Relaxed structures from a DFT study of interstitial H in amorphous In-Zn oxide (In:Zn = 2:1)

They can include metastable forms and reference structures, such as a clean host or a free molecule. Learned potentials proposed many of the starting structures, and made any amorphous part.

A periodic cell (HIn48O96Zn24, charge -1), relaxed in r2SCAN:
169
Lattice="13.0295 0 0 0 13.0295 0 0 0 13.0295" pbc="T T T"
In 8.972 6.216 0.116
O 0.361 11.803 0.073
O 0.228 2.169 0.173
O 9.446 2.596 0.223
O 10.951 5.274 0.316
O 6.787 6.201 0.395
O 0.369 6.644 0.696
In 7.64 1.71 0.82
In 2.189 2.062 0.781
Zn 1.839 5.239 0.812
O 10.085 7.941 0.779
O 3.165 6.717 0.97
O 8.105 9.832 0.986
In 12.28 10.341 0.988
O 4.293 1.824 1.144
In 6.64 8.291 1.128
O 5.3 10.819 1.054
Zn 2.015 11.81 1.097
In 12.362 0.555 1.213
Zn 4.824 12.929 1.352
In 1.693 8.261 1.48
In 10.517 3.67 1.642
O 6.95 12.861 1.618
In 6.678 4.61 1.748
In 11.616 6.836 1.758
O 1.467 0.471 2.025
O 2.374 3.819 1.967
O 8.724 4.995 1.997
O 11.419 11.87 2.027
O 12.746 8.808 2.267
O 2.334 10.233 2.329
O 11.517 2.057 2.522
Zn 9.225 9.055 2.509
O 6.644 2.625 2.553
O 5.142 8.395 2.622
Zn 4.461 2.936 2.728
In 3.92 6.732 2.939
O 7.816 7.716 2.859
O 4.988 4.904 3.027
In 4.473 10.413 2.969
O 11.18 5.13 3.064
O 4.295 12.502 3.174
O 9.026 0.494 3.408
O 10.473 7.748 3.412
O 1.971 7.234 3.452
In 7.577 11.964 3.467
Zn 2.655 0.386 3.628
Zn 10.446 11.969 3.626
In 9.091 6.08 3.794
Zn 1.962 3.708 3.916
O 9.186 10.524 3.903
O 3.216 2.219 4.062
Zn 1.811 10.513 4.21
O 6.279 10.471 4.208
In 10.54 1.692 4.341
In 7.317 2.03 4.444
In 6.459 8.203 4.423
In 12.122 8.534 4.37
In 12.583 4.507 4.466
O 9.021 3.166 4.552
O 7.127 6.045 4.843
O 1.661 12.336 4.909
O 4.547 7.259 4.997
O 3.682 10.299 5.027
O 11.309 12.908 5.08
O 6.942 0.092 5.191
In 5.158 5.166 5.262
O 12.568 6.625 5.323
O 0.63 9.488 5.279
In 1.642 6.489 5.388
O 5.8 3.12 5.457
O 2.928 4.761 5.497
Zn 5.315 11.777 5.52
Zn 0.091 0.026 5.609
O 11.579 3.072 5.613
Zn 4.213 1.959 5.679
O 9.804 5.864 5.759
Zn 9.202 9.831 5.81
O 7.69 8.515 6.126
O 11.01 9.136 6.104
O 4.169 0.126 6.274
H 12.938 2.294 6.35
In 9.733 3.815 6.444
In 3.513 8.854 6.475
O 0.711 1.746 6.565
Zn 2.669 12.001 6.604
In 7.752 6.268 6.883
In 11.032 7.148 6.92
O 9.516 1.07 7.096
O 2.346 7.287 7.141
Zn 10.737 12.533 7.113
O 9.185 11.241 7.203
In 7.699 12.891 7.236
O 7.937 4.231 7.345
O 5.615 5.55 7.307
In 13.016 9.969 7.276
O 2.148 10.279 7.423
O 6.046 11.335 7.391
O 12.651 12.094 7.368
O 3.983 2.704 7.543
In 2.327 3.94 7.497
Zn 6.634 9.433 7.453
O 0.502 5.065 7.598
In 6.078 3.459 7.793
O 4.974 8.507 7.856
O 6.463 1.399 7.973
Zn 4.406 0.818 8.143
O 9.273 7.02 8.099
O 12.526 8.028 8.122
O 10.513 3.935 8.34
In 0.699 0.764 8.52
O 2.553 12.869 8.544
Zn 1.107 6.72 8.555
Zn 10.064 1.999 8.689
In 4.567 6.665 8.785
In 12.448 3.809 8.889
O 3.039 5.246 9.025
O 11.977 1.68 9.202
O 1.391 2.928 9.272
O 7.225 9.63 9.294
Zn 2.147 10.798 9.268
In 9.086 10.748 9.351
O 7.746 12.485 9.431
In 5.774 11.417 9.547
O 0.28 10.289 9.686
O 10.699 12.082 9.798
O 6.469 6.548 9.921
O 4.979 0.351 10.016
O 6.123 3.33 9.95
O 10.052 9.043 10.048
In 6.907 1.396 10.133
In 9.201 6.906 10.1
In 12.127 8.539 10.216
O 9.056 1.987 10.333
O 0.764 7.159 10.445
O 3.613 10.989 10.403
O 3.939 7.663 10.551
O 0.88 0.215 10.661
In 2.725 4.009 10.676
In 6.323 8.469 10.814
In 3.06 0.104 10.925
O 11.142 6.786 10.896
O 11.751 3.796 10.972
In 12.408 11.703 11.083
Zn 2.198 8.125 11.155
In 9.501 0.128 11.252
In 12.624 1.871 11.286
In 6.55 4.883 11.268
O 8.692 5.124 11.315
Zn 9.769 3.483 11.432
O 6.02 10.601 11.457
O 3.115 2.164 11.718
O 4.42 4.807 11.845
O 8.2 7.862 11.752
O 8.897 11.214 11.782
In 12.549 5.624 11.874
O 7.447 0.532 12.085
O 1.359 4.671 12.051
O 11.705 9.822 12.099
O 11.361 0.379 12.194
In 9.614 9.343 12.263
Zn 4.244 6.69 12.356
In 4.091 10.276 12.413
Zn 4.754 2.893 12.57
O 5.252 8.353 12.64
O 2.231 9.242 12.686
O 6.577 3.398 12.947
O 3.422 12.364 12.888
In 7.158 11.493 12.995

A periodic cell (HIn48O96Zn24, charge -1), relaxed in HSE06:
169
Lattice="13.0295 0 0 0 13.0295 0 0 0 13.0295" pbc="T T T"
In 8.967 6.218 0.115
O 0.364 11.791 0.065
O 0.252 2.151 0.159
O 9.424 2.615 0.244
O 10.943 5.278 0.302
O 6.814 6.212 0.43
O 0.36 6.647 0.692
In 7.632 1.71 0.819
In 2.196 2.058 0.79
Zn 1.837 5.246 0.804
O 10.075 7.933 0.764
O 3.171 6.719 0.98
O 8.086 9.809 0.978
In 12.29 10.342 0.984
O 4.293 1.831 1.147
O 5.289 10.816 1.056
Zn 2.017 11.804 1.094
In 12.374 0.557 1.206
In 6.634 8.284 1.153
Zn 4.819 12.926 1.356
In 1.698 8.255 1.48
In 10.513 3.686 1.637
O 6.95 12.857 1.614
In 11.609 6.842 1.736
In 6.698 4.609 1.759
O 1.468 0.472 2.014
O 2.365 3.815 1.954
O 8.732 5.011 2.02
O 11.452 11.872 2.021
O 12.748 8.808 2.252
O 2.339 10.223 2.328
O 11.502 2.06 2.489
Zn 9.208 9.062 2.511
O 6.66 2.626 2.557
O 5.145 8.399 2.637
Zn 4.466 2.944 2.731
In 3.934 6.734 2.939
O 7.806 7.731 2.893
O 5.005 4.913 3.022
O 11.202 5.138 3.037
In 4.47 10.413 2.973
O 4.279 12.489 3.167
O 9.028 0.481 3.385
O 1.992 7.235 3.449
O 10.478 7.746 3.383
In 7.568 11.98 3.471
Zn 2.65 0.388 3.628
Zn 10.433 11.977 3.59
In 9.087 6.113 3.793
Zn 1.969 3.709 3.913
O 9.166 10.539 3.889
O 3.22 2.221 4.061
Zn 1.814 10.513 4.21
O 6.271 10.489 4.208
In 10.538 1.688 4.304
In 6.448 8.203 4.441
In 12.11 8.523 4.359
In 7.306 2.037 4.454
In 12.571 4.517 4.456
O 9.017 3.124 4.574
O 7.137 6.046 4.853
O 1.659 12.339 4.909
O 4.562 7.24 4.988
O 3.676 10.267 5.03
O 11.295 12.916 5.056
O 6.961 0.103 5.197
In 5.17 5.171 5.274
O 12.562 6.634 5.324
O 0.56 9.551 5.252
In 1.631 6.45 5.352
O 5.8 3.129 5.453
O 2.945 4.761 5.517
Zn 5.326 11.778 5.533
Zn 0.075 0.003 5.608
O 11.571 3.071 5.567
Zn 4.208 1.97 5.687
O 9.808 5.859 5.745
Zn 9.168 9.832 5.798
O 7.659 8.517 6.139
O 10.961 9.111 6.059
O 4.178 0.128 6.274
H 12.904 2.269 6.342
In 9.748 3.812 6.43
In 3.494 8.84 6.48
O 0.659 1.711 6.566
Zn 2.669 12.005 6.594
In 7.759 6.244 6.878
In 11.002 7.173 6.902
O 9.505 1.038 7.126
O 2.281 7.303 7.081
Zn 10.717 12.514 7.061
O 9.166 11.226 7.215
O 7.951 4.214 7.324
O 5.641 5.542 7.32
In 13.026 9.977 7.258
In 7.694 12.886 7.252
O 2.141 10.272 7.419
O 6.041 11.338 7.416
O 12.627 12.071 7.363
O 3.997 2.717 7.544
In 2.364 3.985 7.525
Zn 6.606 9.426 7.483
O 0.519 5.063 7.638
In 6.099 3.451 7.796
O 4.95 8.473 7.842
O 6.471 1.396 7.984
Zn 4.406 0.825 8.142
O 9.272 6.977 8.104
O 12.48 8.076 8.103
O 10.55 3.887 8.306
In 0.701 0.769 8.518
Zn 1.053 6.772 8.512
O 2.535 12.866 8.521
Zn 10.083 1.976 8.701
In 4.608 6.657 8.822
In 12.468 3.794 8.897
O 3.107 5.232 9.044
O 12.003 1.671 9.226
O 1.414 2.937 9.258
O 7.215 9.631 9.316
Zn 2.137 10.841 9.257
In 9.082 10.751 9.354
O 7.736 12.472 9.443
In 5.774 11.425 9.568
O 0.281 10.303 9.713
O 6.175 3.321 9.947
O 10.685 12.062 9.851
O 4.973 0.355 10.015
O 6.464 6.546 9.96
O 10.05 9.051 10.047
In 6.921 1.382 10.135
In 9.23 6.909 10.104
In 12.123 8.565 10.211
O 9.073 1.96 10.349
O 0.761 7.21 10.406
O 3.608 11.005 10.41
O 3.951 7.665 10.565
O 0.895 0.213 10.659
In 2.725 4.012 10.682
In 6.348 8.47 10.841
In 3.068 0.108 10.944
O 11.166 6.794 10.874
O 11.767 3.79 10.969
Zn 2.203 8.138 11.14
In 12.413 11.706 11.091
In 9.504 0.114 11.281
In 12.628 1.859 11.29
In 6.563 4.866 11.266
O 8.697 5.13 11.318
Zn 9.765 3.475 11.44
O 6.015 10.605 11.467
O 3.111 2.172 11.723
O 8.225 7.855 11.734
O 4.437 4.804 11.839
O 8.889 11.217 11.824
In 12.541 5.627 11.868
O 1.363 4.719 12.025
O 7.449 0.535 12.092
O 11.688 9.83 12.112
O 11.366 0.387 12.205
In 9.609 9.345 12.262
Zn 4.253 6.696 12.359
In 4.097 10.274 12.413
Zn 4.747 2.914 12.587
O 5.278 8.354 12.648
O 2.259 9.227 12.697
O 3.427 12.362 12.888
O 6.579 3.412 12.964
In 7.149 11.482 13.01
